Relaxed structures: Fm-3m YSe(100) on C2/m NbSb2(20-1)

8 cells of YSe(100) on 5 of NbSb2(20-1), with [01-3] along [132]; the film is strained by +0.7% and +0.6% in the plane and +0.1% along its normal. The learned potential PET-MAD placed the film on the substrate, for up to three pairs of terminations. DFT then relaxed up to 6 Å on each side of the interface, with the rest of the substrate held and the rest of the film rigid, and the same atoms of each slab alone.

The interface (30 Nb, 60 Sb, 40 Se and 40 Y atoms), relaxed in r2SCAN+rVV10:
170
Lattice="-5.4868 -7.3045 0 12.8024 -7.3045 0 0 0 40.96" pbc="T T F"
Sb -3.663 -8.088 6.535
Sb -0.005 -8.088 6.535
Sb 3.653 -8.088 6.535
Sb 7.311 -8.088 6.535
Sb 10.968 -8.088 6.535
Sb 3.653 -12.195 6.785
Sb 7.311 -12.195 6.785
Sb -1.833 -4.89 6.785
Sb 1.825 -4.891 6.785
Sb 5.482 -4.89 6.785
Nb 1.821 -10.085 7.605
Nb 5.479 -10.085 7.605
Nb 9.137 -10.085 7.605
Nb -0.007 -2.781 7.605
Nb 3.651 -2.781 7.605
Nb 7.311 -14.484 8.703
Nb -1.833 -7.18 8.703
Nb 1.824 -7.18 8.703
Nb 5.482 -7.18 8.703
Nb 9.14 -7.18 8.703
Sb 5.481 -12.398 9.25
Sb -3.664 -5.094 9.25
Sb -0.006 -5.094 9.25
Sb 3.652 -5.094 9.25
Sb 7.309 -5.094 9.25
Sb -0.004 -9.25 9.635
Sb 3.654 -9.25 9.635
Sb 7.312 -9.25 9.635
Sb 10.97 -9.25 9.635
Sb 1.825 -1.945 9.635
Sb -1.829 -7.352 11.611
Sb 1.829 -7.352 11.611
Sb 5.487 -7.352 11.611
Sb 9.145 -7.352 11.611
Sb 0 -0.048 11.611
Sb 5.487 -11.511 11.931
Sb 9.145 -11.511 11.931
Sb 0 -4.207 11.931
Sb 3.658 -4.207 11.931
Sb 7.316 -4.207 11.931
Nb 0 -9.428 12.566
Nb 3.658 -9.428 12.566
Nb 7.316 -9.428 12.566
Nb 10.973 -9.428 12.566
Nb 1.829 -2.124 12.566
Nb -3.658 -6.495 13.719
Nb 0 -6.495 13.719
Nb 3.658 -6.495 13.719
Nb 7.316 -6.495 13.719
Nb 10.973 -6.495 13.719
Sb 3.658 -11.717 14.353
Sb 7.316 -11.717 14.353
Sb -1.829 -4.412 14.353
Sb 1.829 -4.412 14.353
Sb 5.487 -4.412 14.353
Sb -1.829 -8.571 14.674
Sb 1.829 -8.571 14.674
Sb 5.487 -8.571 14.674
Sb 9.145 -8.571 14.674
Sb 0 -1.267 14.674
Sb -3.644 -6.722 16.623
Sb -0.003 -6.716 16.643
Sb 3.656 -6.682 16.647
Sb 7.317 -6.69 16.639
Sb 10.949 -6.706 16.626
Sb 7.312 -10.824 17.048
Sb 3.646 -10.808 17.052
Sb -1.845 -3.55 17.058
Sb 1.801 -3.543 17.052
Sb 5.481 -3.537 17.056
Nb 5.519 -8.729 17.644
Nb -1.842 -8.779 17.687
Nb 1.816 -8.754 17.686
Nb 9.141 -8.767 17.664
Nb -0.028 -1.458 17.657
Nb 7.312 -13.158 18.628
Nb -1.792 -5.868 18.701
Nb 1.81 -5.875 18.707
Nb 5.479 -5.813 18.713
Nb 9.103 -5.818 18.701
Sb 5.515 -11.17 19.575
Sb 9.203 -11.233 19.629
Sb 3.583 -3.827 19.647
Sb 1.831 -11.109 19.688
Sb -3.729 -7.815 19.692
Sb 3.703 -7.832 19.705
Sb 7.348 -7.83 19.721
Sb 10.92 -7.751 19.737
Sb 0.014 -3.771 19.653
Sb -0.007 -7.864 19.764
Y 7.435 -13.05 21.767
Y 5.506 -9.287 21.921
Y 3.738 -5.785 21.98
Y 1.947 -2.294 22.115
Y -1.77 -3.909 22.239
Y 9.208 -7.584 22.308
Y 1.925 -11.256 22.765
Y 0.077 -7.609 22.793
Se 4.712 -12.159 22.904
Se 8.226 -10.304 22.894
Se -2.683 -6.658 22.903
Se 6.422 -6.649 22.93
Se 1.017 -4.908 22.92
Se -0.721 -1.217 22.928
Se 2.821 -8.511 22.968
Se 4.652 -3.062 22.956
Se 9.222 -7.591 25.602
Se -1.748 -3.927 25.613
Se 7.398 -13.064 25.693
Y 4.653 -12.161 25.734
Se 1.911 -11.248 25.696
Y 8.302 -10.326 25.727
Se 5.56 -9.413 25.676
Se 0.072 -7.588 25.71
Y -2.658 -6.663 25.735
Se 3.733 -5.765 25.678
Se 1.917 -2.11 25.653
Y -0.829 -1.191 25.738
Y 2.804 -8.518 25.775
Y 6.476 -6.666 25.754
Y 0.993 -4.86 25.75
Y 4.665 -3.014 25.767
Y 7.394 -13.066 28.606
Se 4.651 -12.153 28.606
Y 1.907 -11.239 28.606
Se 8.309 -10.326 28.606
Y 5.565 -9.413 28.606
Se 2.822 -8.5 28.606
Y 0.078 -7.587 28.606
Y 9.223 -7.587 28.606
Se -2.665 -6.674 28.606
Se 6.48 -6.674 28.606
Y 3.736 -5.761 28.606
Se 0.993 -4.848 28.606
Y -1.751 -3.935 28.606
Se 4.651 -3.022 28.606
Y 1.907 -2.109 28.606
Se -0.836 -1.196 28.606
Se 7.394 -13.067 31.396
Se 1.908 -11.241 31.396
Se 5.566 -9.415 31.396
Se 0.079 -7.589 31.396
Se 9.223 -7.589 31.396
Se 3.737 -5.763 31.396
Se -1.75 -3.937 31.396
Se 1.908 -2.11 31.396
Y 4.652 -12.156 31.536
Y 8.31 -10.33 31.536
Y 2.823 -8.504 31.536
Y -2.663 -6.678 31.536
Y 6.481 -6.678 31.536
Y 0.995 -4.852 31.536
Y 4.652 -3.026 31.536
Y -0.834 -1.2 31.536
Y 7.397 -13.065 34.114
Y 1.91 -11.239 34.114
Y 5.568 -9.413 34.114
Y 0.081 -7.587 34.114
Y 9.226 -7.587 34.114
Y 3.739 -5.761 34.114
Y -1.748 -3.934 34.114
Y 1.91 -2.108 34.114
Se 4.653 -12.151 34.499
Se 8.31 -10.325 34.499
Se 2.824 -8.499 34.499
Se -2.663 -6.673 34.499
Se 6.482 -6.673 34.499
Se 0.995 -4.847 34.499
Se 4.653 -3.02 34.499
Se -0.834 -1.194 34.499

The strained slab of Fm-3m YSe(100) alone (40 Se and 40 Y atoms), relaxed in r2SCAN+rVV10:
80
Lattice="-5.4868 -7.3045 0 12.8024 -7.3045 0 0 0 25.6" pbc="T T F"
Se 4.646 -12.122 6.794
Se 8.303 -10.296 6.794
Se 2.817 -8.47 6.794
Se -2.67 -6.644 6.794
Se 6.475 -6.644 6.794
Se 0.988 -4.817 6.794
Se 4.646 -2.991 6.794
Se -0.841 -1.165 6.794
Y 7.389 -13.035 7.261
Y 1.902 -11.209 7.261
Y 5.56 -9.383 7.261
Y 0.073 -7.557 7.261
Y 9.218 -7.557 7.261
Y 3.731 -5.731 7.261
Y -1.756 -3.904 7.261
Y 1.902 -2.078 7.261
Y 4.646 -12.123 9.755
Y 8.303 -10.297 9.755
Y 2.817 -8.471 9.755
Y -2.67 -6.645 9.755
Y 6.475 -6.645 9.755
Y 0.988 -4.819 9.755
Y 4.646 -2.993 9.755
Y -0.841 -1.166 9.755
Se 7.389 -13.036 10.005
Se 1.902 -11.21 10.005
Se 5.56 -9.384 10.005
Se 0.073 -7.558 10.005
Se 9.218 -7.558 10.005
Se 3.731 -5.732 10.005
Se -1.756 -3.905 10.005
Se 1.902 -2.079 10.005
Y 7.389 -13.035 12.805
Se 4.645 -12.122 12.805
Y 1.902 -11.209 12.805
Se 8.303 -10.296 12.805
Y 5.56 -9.383 12.805
Se 2.816 -8.47 12.805
Y 0.073 -7.557 12.805
Y 9.217 -7.557 12.805
Se -2.671 -6.644 12.805
Se 6.474 -6.644 12.805
Y 3.731 -5.731 12.805
Se 0.987 -4.817 12.805
Y -1.756 -3.904 12.805
Se 4.645 -2.991 12.805
Y 1.902 -2.078 12.805
Se -0.842 -1.165 12.805
Se 7.389 -13.037 15.594
Se 1.902 -11.21 15.594
Se 5.56 -9.384 15.594
Se 0.073 -7.558 15.594
Se 9.218 -7.558 15.594
Se 3.731 -5.732 15.594
Se -1.756 -3.906 15.594
Se 1.902 -2.08 15.594
Y 4.647 -12.126 15.735
Y 8.305 -10.3 15.735
Y 2.818 -8.474 15.735
Y -2.669 -6.647 15.735
Y 6.476 -6.647 15.735
Y 0.989 -4.821 15.735
Y 4.647 -2.995 15.735
Y -0.84 -1.169 15.735
Y 7.391 -13.034 18.312
Y 1.905 -11.208 18.312
Y 5.562 -9.382 18.312
Y 0.076 -7.556 18.312
Y 9.22 -7.556 18.312
Y 3.733 -5.73 18.312
Y -1.753 -3.904 18.312
Y 1.905 -2.078 18.312
Se 4.647 -12.12 18.698
Se 8.305 -10.294 18.698
Se 2.818 -8.468 18.698
Se -2.669 -6.642 18.698
Se 6.476 -6.642 18.698
Se 0.989 -4.816 18.698
Se 4.647 -2.99 18.698
Se -0.84 -1.164 18.698
